Relaxed crystal structures

K2CdI2F2 (I4/mmm), relaxed in rev-vdW-DF2:
{"group": "I4/mmm", "cell": {"a": 4.684, "c": 17.053}, "sites": [["K", "4e", 0, 0, 0.3957], ["Cd", "2a", 0, 0, 0], ["I", "4e", 0, 0, 0.1675], ["F", "4c", 0, 0.5, 0]]}

Rb2CdF4 (I4/mmm), relaxed in rev-vdW-DF2:
{"group": "I4/mmm", "cell": {"a": 4.431, "c": 13.939}, "sites": [["Rb", "4e", 0, 0, 0.3552], ["Cd", "2a", 0, 0, 0], ["F", "4e", 0, 0, 0.1599], ["F", "4c", 0, 0.5, 0]]}

Rb2HgF4 (I4/mmm), relaxed in rev-vdW-DF2:
{"group": "I4/mmm", "cell": {"a": 4.607, "c": 13.805}, "sites": [["Rb", "4e", 0, 0, 0.3595], ["Hg", "2a", 0, 0, 0], ["F", "4e", 0, 0, 0.164], ["F", "4c", 0, 0.5, 0]]}

K2HgCl2F2 (I4/mmm), relaxed in rev-vdW-DF2:
{"group": "I4/mmm", "cell": {"a": 4.678, "c": 15.043}, "sites": [["K", "4e", 0, 0, 0.3787], ["Hg", "2a", 0, 0, 0], ["Cl", "4e", 0, 0, 0.1688], ["F", "4c", 0, 0.5, 0]]}

Na2CdBr2F2 (I4/mmm), relaxed in rev-vdW-DF2:
{"group": "I4/mmm", "cell": {"a": 4.401, "c": 15.664}, "sites": [["Na", "4e", 0, 0, 0.3751], ["Cd", "2a", 0, 0, 0], ["Br", "4e", 0, 0, 0.1722], ["F", "4c", 0, 0.5, 0]]}

Ag2MgF4 (I4/mmm), relaxed in rev-vdW-DF2:
{"group": "I4/mmm", "cell": {"a": 3.909, "c": 12.374}, "sites": [["Ag", "4e", 0, 0, 0.3475], ["Mg", "2a", 0, 0, 0], ["F", "4e", 0, 0, 0.162], ["F", "4c", 0, 0.5, 0]]}

Cs2HgF4 (I4/mmm), relaxed in rev-vdW-DF2:
{"group": "I4/mmm", "cell": {"a": 4.665, "c": 14.509}, "sites": [["Cs", "4e", 0, 0, 0.3569], ["Hg", "2a", 0, 0, 0], ["F", "4e", 0, 0, 0.1561], ["F", "4c", 0, 0.5, 0]]}

K2CdBr2F2 (I4/mmm), relaxed in rev-vdW-DF2:
{"group": "I4/mmm", "cell": {"a": 4.567, "c": 15.968}, "sites": [["K", "4e", 0, 0, 0.3812], ["Cd", "2a", 0, 0, 0], ["Br", "4e", 0, 0, 0.1681], ["F", "4c", 0, 0.5, 0]]}
